Relaxed point defects in SrZnAsF (R-3m)

Each is one defect in a periodic cell, named by the atoms that it adds and removes. Nearby atoms may have rearranged, and its site needn't be the most stable one. Unless it was free, the lattice is the bulk crystal's, which may come from another functional.

One F vacancy (As32F31Sr32Zn32, charge +1), relaxed in r2SCAN+rVV10:
127
Lattice="8.2962 -4.7898 -10.6461 0 9.5796 -10.6461 8.2962 4.7898 10.6461" pbc="T T T"
As 8.3 4.788 -17.595
Zn 8.297 2.401 -16.877
Zn 6.232 5.988 -16.881
Zn 10.372 5.983 -16.884
Zn 8.298 4.796 -15
As 8.296 2.421 -14.24
As 6.236 5.99 -14.246
As 10.362 5.988 -14.248
Sr 6.064 3.503 -12.386
Sr 10.531 3.504 -12.387
Sr 8.3 7.365 -12.388
Sr 8.297 -0.007 -12.296
Sr 4.143 7.191 -12.298
Sr 12.454 7.189 -12.299
F 6.192 1.185 -11.45
F 4.121 4.777 -11.45
F 12.475 4.775 -11.451
F 6.228 8.418 -11.451
F 10.372 8.416 -11.451
F 8.297 -2.39 -11.441
F 10.4 1.186 -11.45
F 2.078 8.383 -11.442
F 14.519 8.382 -11.442
F 6.364 3.678 -9.942
F 10.231 3.679 -9.943
F 8.302 7.029 -9.942
F 8.296 0.009 -9.82
F 4.154 7.188 -9.822
F 12.443 7.185 -9.822
Sr 8.297 -2.391 -8.966
Sr 6.228 1.206 -8.98
Sr 10.363 1.205 -8.98
Sr 4.153 4.803 -8.979
Sr 12.442 4.8 -8.979
Sr 2.075 8.388 -8.966
Sr 6.223 8.382 -8.981
Sr 10.376 8.38 -8.98
Sr 14.522 8.387 -8.965
Sr 8.298 4.795 -8.824
As 6.218 -1.198 -6.964
As 10.377 -1.2 -6.964
As 4.149 2.399 -6.998
As 8.295 2.38 -6.97
As 12.442 2.394 -6.998
As 2.071 5.982 -6.96
As 6.214 5.994 -6.973
As 10.383 5.991 -6.971
As 14.525 5.98 -6.96
As 4.156 9.584 -6.967
As 8.303 9.578 -6.998
As 12.449 9.585 -6.963
Zn 8.297 -0.015 -6.259
Zn 4.138 7.193 -6.264
Zn 12.459 7.193 -6.261
Zn 4.137 0.012 -6.242
Zn 12.458 0.005 -6.243
Zn 2.069 3.583 -6.238
Zn 6.206 3.589 -6.242
Zn 10.383 3.583 -6.241
Zn 14.518 3.578 -6.239
Zn 8.3 7.205 -6.241
Zn 6.239 10.787 -6.244
Zn 10.369 10.79 -6.242
Zn 6.217 -1.183 -4.383
Zn 10.38 -1.185 -4.384
Zn 4.146 2.401 -4.388
Zn 8.297 2.43 -4.394
Zn 12.449 2.398 -4.388
Zn 2.077 5.982 -4.377
Zn 6.251 5.977 -4.395
Zn 10.343 5.974 -4.394
Zn 14.517 5.98 -4.378
Zn 4.163 9.586 -4.386
Zn 8.302 9.59 -4.39
Zn 12.437 9.585 -4.382
As 8.299 0.048 -3.677
As 6.222 3.6 -3.657
As 10.372 3.598 -3.656
As 4.183 7.171 -3.679
As 8.298 7.193 -3.658
As 12.41 7.17 -3.678
As 4.148 0.011 -3.649
As 12.448 0.009 -3.648
As 2.075 3.596 -3.644
As 14.518 3.595 -3.644
As 6.228 10.784 -3.65
As 10.371 10.785 -3.648
Sr 6.215 1.22 -1.655
Sr 10.381 1.218 -1.655
Sr 4.162 4.773 -1.655
Sr 8.297 4.791 -1.657
Sr 12.431 4.772 -1.654
Sr 6.246 8.38 -1.655
Sr 10.349 8.381 -1.654
Sr 2.073 1.197 -1.646
Sr 14.521 1.196 -1.646
Sr 8.299 11.976 -1.647
F 4.149 2.398 -0.8
F 8.298 2.4 -0.809
F 12.445 2.397 -0.799
F 6.225 5.989 -0.808
F 10.368 5.99 -0.808
F 8.298 9.582 -0.799
F 2.072 1.199 0.835
F 6.222 1.2 0.827
F 10.375 1.199 0.827
F 14.522 1.199 0.835
F 4.145 4.793 0.828
F 8.297 4.794 0.818
F 12.447 4.793 0.828
F 6.224 8.389 0.828
F 10.372 8.39 0.828
F 8.299 11.981 0.835
Sr 4.153 2.403 1.677
Sr 8.298 2.407 1.671
Sr 12.442 2.403 1.678
Sr 6.228 5.99 1.671
Sr 10.365 5.99 1.672
Sr 8.297 9.581 1.68
As 6.229 3.595 3.671
As 10.368 3.596 3.672
As 8.296 7.177 3.675
Zn 8.297 4.791 4.421
Zn 6.228 3.598 6.267
Zn 10.369 3.6 6.268
Zn 8.297 7.183 6.272
As 8.297 4.795 7.01

One interstitial F atom (As32F33Sr32Zn32, charge -1), relaxed in r2SCAN+rVV10:
129
Lattice="8.2962 -4.7898 -10.6461 0 9.5796 -10.6461 8.2962 4.7898 10.6461" pbc="T T T"
F 8.294 4.79 -21.279
As 8.294 4.784 -17.584
Zn 8.294 2.386 -16.904
Zn 6.217 5.987 -16.905
Zn 10.37 5.986 -16.903
Zn 8.297 4.793 -15.033
As 8.299 2.405 -14.304
As 6.228 5.993 -14.304
As 10.367 5.992 -14.303
Sr 8.298 0.055 -12.316
Sr 6.224 3.592 -12.314
Sr 10.37 3.592 -12.313
Sr 4.197 7.156 -12.316
Sr 8.297 7.182 -12.312
Sr 12.398 7.155 -12.316
F 8.298 -2.234 -11.511
F 6.213 1.211 -11.455
F 10.381 1.211 -11.455
F 4.154 4.775 -11.455
F 8.296 4.789 -11.455
F 12.438 4.775 -11.455
F 2.214 8.304 -11.51
F 14.38 8.302 -11.511
F 6.238 8.385 -11.455
F 10.355 8.384 -11.455
F 8.296 0.011 -9.825
F 6.226 3.596 -9.831
F 10.365 3.595 -9.831
F 4.157 7.178 -9.825
F 8.296 7.179 -9.83
F 12.434 7.178 -9.825
Sr 8.295 -2.515 -9.078
Sr 1.969 8.443 -9.078
Sr 14.622 8.443 -9.078
Sr 6.225 1.191 -8.978
Sr 10.365 1.191 -8.978
Sr 4.141 4.798 -8.977
Sr 8.295 4.79 -8.974
Sr 12.449 4.797 -8.978
Sr 6.211 8.385 -8.978
Sr 10.379 8.384 -8.978
As 6.231 -1.211 -6.999
As 10.358 -1.211 -6.999
As 4.14 2.385 -6.985
As 8.295 2.389 -6.984
As 12.447 2.384 -6.987
As 2.071 5.996 -6.999
As 6.219 5.981 -6.985
As 10.37 5.982 -6.984
As 14.52 5.995 -7.001
As 4.134 9.57 -6.999
As 8.294 9.579 -6.988
As 12.457 9.569 -7
Zn 8.295 -0.018 -6.259
Zn 6.212 3.584 -6.255
Zn 10.375 3.584 -6.255
Zn 4.134 7.191 -6.26
Zn 8.293 7.188 -6.257
Zn 12.456 7.19 -6.262
Zn 4.156 -0.015 -6.244
Zn 12.433 -0.015 -6.245
Zn 2.068 3.604 -6.244
Zn 14.517 3.603 -6.245
Zn 6.206 10.769 -6.245
Zn 10.381 10.766 -6.245
Zn 6.213 -1.186 -4.401
Zn 10.387 -1.189 -4.401
Zn 4.137 2.391 -4.383
Zn 8.3 2.393 -4.389
Zn 12.46 2.39 -4.386
Zn 2.076 5.977 -4.4
Zn 6.218 5.997 -4.391
Zn 10.381 5.997 -4.391
Zn 14.525 5.977 -4.401
Zn 4.159 9.596 -4.401
Zn 8.298 9.599 -4.388
Zn 12.438 9.596 -4.402
As 8.299 0.002 -3.658
As 6.223 3.599 -3.661
As 10.374 3.599 -3.66
As 4.146 7.196 -3.659
As 8.299 7.192 -3.662
As 12.453 7.196 -3.66
As 4.136 0.011 -3.645
As 12.459 0.011 -3.646
As 2.073 3.585 -3.644
As 14.522 3.585 -3.645
As 6.235 10.791 -3.647
As 10.362 10.791 -3.647
Sr 6.214 1.196 -1.668
Sr 10.381 1.196 -1.667
Sr 4.145 4.783 -1.667
Sr 8.298 4.79 -1.671
Sr 12.451 4.783 -1.668
Sr 6.227 8.389 -1.668
Sr 10.367 8.389 -1.668
Sr 1.975 1.139 -1.569
Sr 14.621 1.138 -1.568
Sr 8.297 12.092 -1.569
F 4.16 2.403 -0.821
F 8.297 2.402 -0.815
F 12.433 2.403 -0.821
F 6.228 5.985 -0.814
F 10.366 5.985 -0.813
F 8.297 9.567 -0.821
F 6.238 1.196 0.81
F 10.354 1.196 0.81
F 4.155 4.806 0.81
F 8.297 4.791 0.81
F 12.438 4.806 0.81
F 6.212 8.369 0.81
F 10.38 8.369 0.81
F 2.215 1.28 0.863
F 14.375 1.279 0.864
F 8.296 11.81 0.864
Sr 4.196 2.425 1.671
Sr 8.296 2.398 1.668
Sr 12.395 2.426 1.671
Sr 6.223 5.988 1.669
Sr 10.369 5.989 1.67
Sr 8.295 9.524 1.671
As 6.227 3.589 3.66
As 10.364 3.588 3.66
As 8.294 7.174 3.659
Zn 8.295 4.787 4.39
Zn 6.222 3.594 6.259
Zn 10.375 3.594 6.261
Zn 8.298 7.194 6.259
As 8.298 4.796 6.943
